Relaxed surfaces of Ga2Te3 (I-42d)

Miller indices refer to the conventional cell with roughly a = 5.9 Å, c = 35.4 Å. A slab's termination, or an adsorbate's site, needn't be the most stable one. Unless it was free, the lattice is the bulk crystal's, which may come from another functional.

A (112) slab (24 Ga and 36 Te atoms), relaxed in r2SCAN+rVV10 with the first 20 atoms held:
60
Lattice="8.3986 0 0 0 18.0083 0 0 0 25.7125" pbc="T T F"
Te 0.002 5.521 11.214
Te 6.297 14.525 11.214
Te 4.197 5.448 11.519
Te 2.102 14.452 11.519
Ga 2.1 7.046 11.741
Ga 6.299 7.046 11.741
Ga 0 16.05 11.741
Ga 4.199 16.05 11.741
Te 2.22 2.327 12.645
Te 4.079 11.331 12.645
Te 6.179 2.271 12.878
Te 0.12 11.275 12.878
Ga 0 3.568 13.066
Ga 6.299 12.572 13.066
Te 1.943 8.118 14.155
Te 6.456 8.117 14.159
Te 4.356 17.122 14.155
Te 8.242 17.121 14.159
Ga 2.1 0.54 14.499
Ga 4.199 9.544 14.499
Te 0.086 7.636 6.304
Te 6.213 16.641 6.304
Te 4.446 6.66 7.016
Te 1.853 15.664 7.016
Ga 6.55 7.884 7.87
Ga 8.148 16.888 7.87
Ga 1.897 6.92 8.03
Ga 4.402 15.924 8.03
Te 1.84 4.312 8.321
Te 4.459 13.316 8.321
Te 6.316 3.162 8.453
Te 8.382 12.166 8.453
Ga 4.311 4.692 8.897
Ga 1.988 13.696 8.897
Te 2.198 8.87 9.899
Te 4.101 17.875 9.899
Te 0.147 0.142 10.089
Te 6.152 9.146 10.089
Ga 6.229 1.476 10.409
Ga 0.07 10.48 10.409
Te 4.256 4.587 15.203
Te 2.043 13.591 15.203
Te 0.009 4.469 15.574
Te 6.29 13.473 15.574
Ga 2.131 6.058 15.84
Ga 4.168 15.062 15.84
Ga 6.336 6.106 15.867
Ga 8.362 15.11 15.867
Ga 4.207 2.456 16.75
Ga 2.092 11.46 16.75
Te 2.026 1.243 16.998
Te 4.273 10.248 16.998
Te 6.486 1.687 17.513
Te 8.212 10.691 17.513
Ga 0.149 8.192 17.96
Ga 6.15 17.196 17.96
Te 6.257 7.084 18.239
Te 0.042 16.089 18.239
Te 2.268 6.836 18.276
Te 4.031 15.84 18.276

A (107) slab (48 Ga and 72 Te atoms), relaxed in r2SCAN+rVV10 with the first 42 atoms held:
120
Lattice="5.9387 0 0 0 54.3582 0 0 0 25.7392" pbc="T T F"
Te 1.655 18.61 10.956
Te 4.624 45.789 10.956
Te 1.597 22.583 11.234
Te 4.567 49.762 11.234
Ga 2.969 24.837 11.435
Ga 0 52.016 11.435
Te 4.454 4.015 11.803
Te 1.375 26.921 11.779
Te 1.485 31.194 11.803
Te 4.345 54.1 11.779
Ga 0 1.909 11.872
Ga 2.969 29.088 11.872
Te 4.563 7.856 12.192
Te 1.594 35.035 12.192
Ga 0 10.112 12.391
Ga 2.969 37.291 12.391
Te 4.342 12.199 12.733
Te 1.372 39.378 12.733
Ga 0 14.363 12.828
Ga 2.969 41.542 12.828
Te 4.284 16.339 12.87
Ga 0 18.315 12.911
Te 1.315 43.518 12.87
Ga 2.969 45.495 12.911
Te 4.342 20.48 13.006
Te 1.372 47.659 13.006
Ga 0 22.566 13.348
Ga 2.969 49.745 13.348
Te 4.563 24.822 13.547
Te 1.594 52.002 13.547
Te 1.485 1.484 13.936
Ga 2.969 3.59 13.868
Te 4.454 28.663 13.936
Ga 0 30.77 13.868
Te 1.375 5.757 13.96
Te 4.345 32.936 13.96
Ga 2.969 7.841 14.305
Ga 0 35.02 14.305
Te 1.597 10.095 14.506
Te 4.567 37.274 14.506
Te 1.655 14.068 14.783
Te 4.624 41.247 14.783
Te 1.507 23.697 7.076
Te 4.339 0.032 7.302
Te 4.552 4.308 7.268
Te 1.352 27.073 7.292
Te 1.581 31.416 7.267
Te 4.475 8.495 7.977
Te 1.505 35.629 7.973
Ga 5.518 2.141 8.106
Ga 2.541 29.228 8.119
Te 1.608 43.932 8.114
Te 4.551 16.866 8.152
Te 4.385 12.59 8.312
Te 1.376 39.703 8.277
Te 1.619 47.979 8.309
Ga 5.637 6.281 8.488
Ga 2.661 33.401 8.473
Te 4.446 20.941 8.57
Ga 0.089 22.978 9.028
Ga 5.467 14.744 9.129
Ga 2.532 41.803 9.099
Te 1.309 52.177 9.138
Te 4.279 25.007 9.174
Ga 5.665 18.868 9.319
Ga 2.695 45.904 9.305
Ga 0 27.011 9.522
Ga 2.986 54.217 9.497
Te 1.608 2.168 9.736
Te 4.594 29.334 9.721
Ga 2.929 8.221 10.04
Te 4.613 33.099 10.04
Ga 5.906 35.357 10.045
Te 1.647 5.952 10.051
Te 1.315 10.331 10.07
Te 4.287 37.481 10.081
Ga 2.103 49.774 10.105
Ga 2.94 12.384 10.439
Ga 5.935 39.507 10.457
Te 1.617 14.698 10.714
Te 4.586 41.825 10.702
Te 1.616 18.032 15.037
Te 4.586 45.159 15.026
Ga 2.966 20.35 15.282
Ga 5.91 47.474 15.3
Ga 5.072 10.083 15.634
Te 1.318 22.376 15.658
Ga 2.936 24.5 15.694
Te 1.643 26.758 15.699
Te 4.284 49.527 15.669
Ga 5.898 51.636 15.699
Te 4.616 53.905 15.688
Te 4.577 3.331 16.003
Te 1.625 30.524 16.018
Ga 0.016 5.641 16.242
Ga 2.969 32.846 16.217
Ga 5.664 13.953 16.434
Ga 2.696 40.989 16.42
Te 4.278 7.681 16.601
Ga 5.501 18.055 16.64
Te 1.31 34.851 16.565
Ga 2.498 45.114 16.61
Ga 3.059 36.879 16.711
Te 1.477 38.917 17.169
Ga 5.631 26.456 17.266
Ga 2.668 53.576 17.251
Te 4.589 11.878 17.43
Te 1.415 47.268 17.427
Te 4.345 20.154 17.462
Ga 2.549 3.359 17.633
Te 4.577 15.926 17.626
Ga 5.51 30.63 17.62
Te 1.582 42.992 17.588
Te 4.474 24.229 17.766
Te 1.506 51.363 17.762
Te 1.37 5.467 18.438
Te 4.321 32.784 18.447
Te 1.583 1.192 18.471
Te 4.55 28.442 18.472
Te 4.477 36.161 18.663

A (112) slab (48 Ga and 72 Te atoms), relaxed in r2SCAN+rVV10 with the first 44 atoms held:
120
Lattice="16.7973 0 0 0 18.0083 0 0 0 26.5106" pbc="T T F"
Ga 2.1 0.54 11.214
Ga 10.498 0.54 11.214
Ga 4.199 9.544 11.214
Ga 12.598 9.544 11.214
Te 4.202 4.541 12.012
Te 12.6 4.541 12.012
Te 2.097 13.546 12.012
Te 10.496 13.546 12.012
Te 8.396 4.468 12.317
Te 16.795 4.468 12.317
Te 6.301 13.472 12.317
Te 14.7 13.472 12.317
Ga 2.1 6.066 12.539
Ga 6.299 6.066 12.539
Ga 10.498 6.066 12.539
Ga 14.698 6.066 12.539
Ga 0 15.071 12.539
Ga 4.199 15.071 12.539
Ga 8.399 15.071 12.539
Ga 12.598 15.071 12.539
Te 6.419 1.348 13.443
Te 14.818 1.348 13.443
Te 8.278 10.352 13.443
Te 16.677 10.352 13.443
Te 1.979 1.292 13.677
Te 10.378 1.292 13.677
Te 4.32 10.296 13.677
Te 12.718 10.296 13.677
Ga 4.199 2.589 13.864
Ga 12.598 2.589 13.864
Ga 2.1 11.593 13.864
Ga 10.498 11.593 13.864
Te 2.257 7.138 14.957
Te 6.142 7.139 14.953
Te 10.655 7.138 14.957
Te 14.541 7.139 14.953
Te 0.157 16.143 14.953
Te 4.042 16.142 14.957
Te 8.556 16.143 14.953
Te 12.441 16.142 14.957
Ga 0 8.565 15.297
Ga 8.399 8.565 15.297
Ga 6.299 17.569 15.297
Ga 14.698 17.569 15.297
Te 4.501 7.248 7.123
Te 12.899 7.248 7.123
Te 2.049 15.621 7.075
Te 10.448 15.621 7.075
Te 0.379 5.751 7.787
Te 8.778 5.751 7.787
Te 6.062 14.742 7.796
Te 14.461 14.742 7.796
Ga 6.314 9.611 8.002
Ga 14.713 9.611 8.002
Ga 2.432 7.056 8.635
Ga 10.83 7.056 8.635
Ga 3.949 15.958 8.673
Ga 12.347 15.958 8.673
Ga 6.211 6.087 8.795
Ga 14.61 6.087 8.795
Ga 0.231 14.957 8.811
Ga 8.63 14.957 8.811
Te 6.04 3.509 8.927
Te 14.438 3.509 8.927
Te 0.229 12.307 9.034
Te 8.627 12.307 9.034
Te 2.052 2.167 9.201
Te 10.451 2.167 9.201
Te 4.221 11.225 9.178
Te 12.62 11.225 9.178
Ga 0.105 3.767 9.706
Ga 8.503 3.767 9.706
Ga 6.21 12.854 9.721
Ga 14.608 12.854 9.721
Te 6.427 7.97 10.727
Te 14.826 7.97 10.727
Te 8.362 16.887 10.68
Te 16.761 16.887 10.68
Te 1.918 8.211 10.875
Te 10.316 8.211 10.875
Te 4.403 17.193 10.882
Te 12.802 17.193 10.882
Te 8.385 3.523 15.739
Te 16.784 3.523 15.739
Te 6.272 12.569 16.073
Te 14.67 12.569 16.073
Te 4.183 3.58 16.404
Te 12.581 3.58 16.404
Te 2.15 12.475 16.384
Te 10.549 12.475 16.384
Ga 1.955 5.074 16.615
Ga 6.424 5.061 16.637
Ga 10.353 5.074 16.615
Ga 14.823 5.061 16.637
Ga 8.393 14.029 16.651
Ga 16.792 14.029 16.651
Ga 4.216 14.106 16.66
Ga 12.615 14.106 16.66
Ga 0.012 1.53 17.471
Ga 8.411 1.53 17.471
Ga 6.222 10.216 17.482
Ga 14.62 10.216 17.482
Te 0.27 9.532 17.667
Te 8.668 9.532 17.667
Te 6.242 0.292 17.78
Te 14.641 0.292 17.78
Te 4.141 9.042 17.87
Te 12.539 9.042 17.87
Te 2.29 0.754 18.231
Te 10.689 0.754 18.231
Ga 1.965 16.263 18.706
Ga 10.364 16.263 18.706
Te 7.039 6.136 18.884
Te 15.438 6.136 18.884
Te 4.272 15.192 18.988
Te 12.671 15.192 18.988
Te 1.327 5.47 19.083
Te 9.726 5.47 19.083
Te 8.258 14.902 19.056
Te 16.657 14.902 19.056

A (105) slab (48 Ga and 72 Te atoms), relaxed in r2SCAN+rVV10 with the first 46 atoms held:
120
Lattice="11.8775 0 0 -2.9694 22.9585 0 0 0 27.8495" pbc="T T F"
Ga 0 22.451 11.371
Ga 5.939 22.451 11.371
Te -1.655 20.495 11.66
Te 4.284 20.495 11.66
Ga 0 18.54 11.948
Ga 5.939 18.54 11.948
Ga 0 14.275 12.226
Ga 5.939 14.275 12.226
Te -1.597 16.39 12.215
Te 4.342 16.39 12.215
Te -1.375 12.018 12.406
Te 4.563 12.018 12.406
Te 4.454 8.166 12.663
Te 10.393 8.166 12.663
Ga 0 6.1 13.081
Ga 5.939 6.1 13.081
Ga 0 1.836 13.359
Ga 5.939 1.836 13.359
Te 4.345 3.948 13.35
Te 10.283 3.948 13.35
Te 1.597 22.539 13.536
Te 7.536 22.539 13.536
Te 1.655 18.575 13.925
Te 7.593 18.575 13.925
Te 1.597 14.611 14.314
Te 7.536 14.611 14.314
Te 1.375 10.243 14.499
Te 7.314 10.243 14.499
Ga 2.969 12.355 14.491
Ga 8.908 12.355 14.491
Ga 2.969 8.091 14.769
Ga 8.908 8.091 14.769
Te 1.485 6.026 15.187
Te 7.423 6.026 15.187
Te 1.594 2.174 15.444
Te 7.533 2.174 15.444
Te -1.597 20.76 15.634
Te 4.342 20.76 15.634
Ga 0 22.874 15.623
Ga 5.939 22.874 15.623
Ga 0 18.61 15.901
Ga 5.939 18.61 15.901
Te -1.655 16.655 16.19
Te 4.284 16.655 16.19
Ga 0 14.699 16.478
Ga 5.939 14.699 16.478
Te -0.763 19.868 6.409
Te 3.984 19.691 7.009
Te 1.392 1.068 7.435
Ga -0.235 22.035 7.643
Te 4.421 15.644 7.825
Te -1.6 15.918 7.796
Te 4.611 7.696 8.084
Te 10.497 7.666 8.119
Te -1.445 11.919 8.141
Te 4.47 11.89 8.124
Ga -0.294 18.071 8.068
Ga 5.388 17.951 8.152
Te 4.229 3.57 8.793
Te 10.318 3.432 8.902
Te 6.593 22.392 8.903
Ga -0.299 9.805 9.007
Ga 5.671 9.816 8.997
Ga 4.22 21.274 9.025
Ga -0.418 5.672 9.321
Ga 5.506 5.697 9.332
Te 1.764 22.576 9.279
Te 7.451 18.473 9.717
Te 1.606 18.394 9.842
Te 1.32 14.057 9.942
Te 7.278 14.081 9.943
Ga 3.004 16.08 9.94
Ga 8.885 16.179 9.952
Ga 2.954 11.958 10.223
Ga 8.902 11.992 10.231
Te 1.646 9.744 10.61
Te 7.594 9.782 10.626
Te 1.601 5.989 10.936
Te 7.549 6.015 10.931
Te 1.313 1.58 11.046
Ga 2.985 3.678 11.049
Ga 8.951 3.726 11.067
Te 7.295 1.646 11.151
Te -1.612 12.544 16.697
Ga 0.04 10.463 16.783
Ga 5.96 10.512 16.802
Te 4.286 12.609 16.802
Te 4.572 8.205 16.911
Te 10.515 8.172 16.923
Te 4.628 4.431 17.232
Te 10.542 4.417 17.227
Ga -0.01 2.224 17.626
Ga 5.926 2.209 17.621
Te 4.31 0.113 17.903
Te 10.232 0.126 17.908
Ga 2.95 20.973 17.898
Ga 8.943 21.062 17.911
Te 7.545 18.747 18.005
Te 1.512 18.683 18.132
Ga 2.563 8.547 18.529
Ga 8.464 8.466 18.52
Te 7.704 14.563 18.57
Ga 2.68 4.419 18.833
Ga -1.723 15.88 18.824
Ga 8.627 4.337 18.866
Te 1.41 10.779 18.944
Te 0.651 14.768 18.948
Te 7.202 10.603 19.061
Te 7.457 2.228 19.709
Te 1.503 2.338 19.728
Te 1.603 6.553 19.73
Ga -0.547 19.211 19.698
Te 7.558 6.464 19.76
Ga 5.654 19.063 19.791
Te -1.519 21.517 20.024
Te 4.336 21.209 20.059
Ga 5.715 15.112 20.214
Te 4.346 13.137 20.412
Te -1.964 17.473 20.83
Te 5.245 17.277 21.478

A (110) slab (24 Ga and 36 Te atoms), relaxed in r2SCAN+rVV10 with the first 30 atoms held:
60
Lattice="8.3986 0 0 -4.1993 17.5119 0 0 0 27.135" pbc="T T F"
Te 2.097 15.906 11.329
Te 2.22 4.378 11.366
Ga 0 0 11.486
Ga 4.199 0 11.486
Ga 0 5.683 11.486
Te -1.943 10.362 11.488
Te 1.943 10.362 11.484
Ga 4.199 11.829 11.486
Te 6.179 4.378 11.606
Te -2.097 15.906 11.643
Te 4.202 7.15 13.429
Te -0.12 13.134 13.466
Te -0.157 1.606 13.588
Te 4.356 1.606 13.584
Ga 2.1 3.073 13.586
Ga -2.1 8.756 13.586
Ga 2.1 8.756 13.586
Ga 2.1 14.439 13.586
Te -0.002 7.15 13.743
Te 4.32 13.134 13.706
Te -2.102 15.906 15.529
Te 6.419 4.378 15.565
Ga 0 0 15.686
Ga 4.199 0 15.686
Ga 4.199 5.683 15.686
Te -2.257 10.362 15.683
Te 2.257 10.362 15.688
Ga 0 11.829 15.686
Te 1.979 4.378 15.806
Te 2.102 15.906 15.842
Te 1.991 16.817 6.07
Te -2.368 16.042 6.994
Te 6.106 4.611 7.309
Ga 3.92 17.427 7.544
Ga 0.183 16.536 7.923
Te 4.524 6.849 8.615
Te 0.246 14.056 8.804
Te 4.165 12.962 9.172
Te 4.102 1.351 9.277
Ga 6.211 3.109 9.339
Te 0.225 7.201 9.263
Ga -2.223 14.562 9.269
Te 0.105 1.667 9.394
Ga 2.634 8.423 9.779
Ga 6.29 8.242 9.853
Te 0.133 7.471 17.363
Ga -2.034 14.256 17.535
Te 0.101 1.436 17.788
Ga 6.151 2.443 17.812
Ga -2.051 8.84 17.833
Te 3.927 1.25 17.895
Ga -1.01 5.221 17.851
Te 4.274 7.138 17.949
Ga 2.314 8.914 17.906
Te 0.133 13.068 17.964
Te 4.083 13.748 18.491
Ga 4.415 11.416 19.46
Te 6.511 4.112 19.864
Te -1.887 10.119 20.036
Te 2.144 10.356 19.996
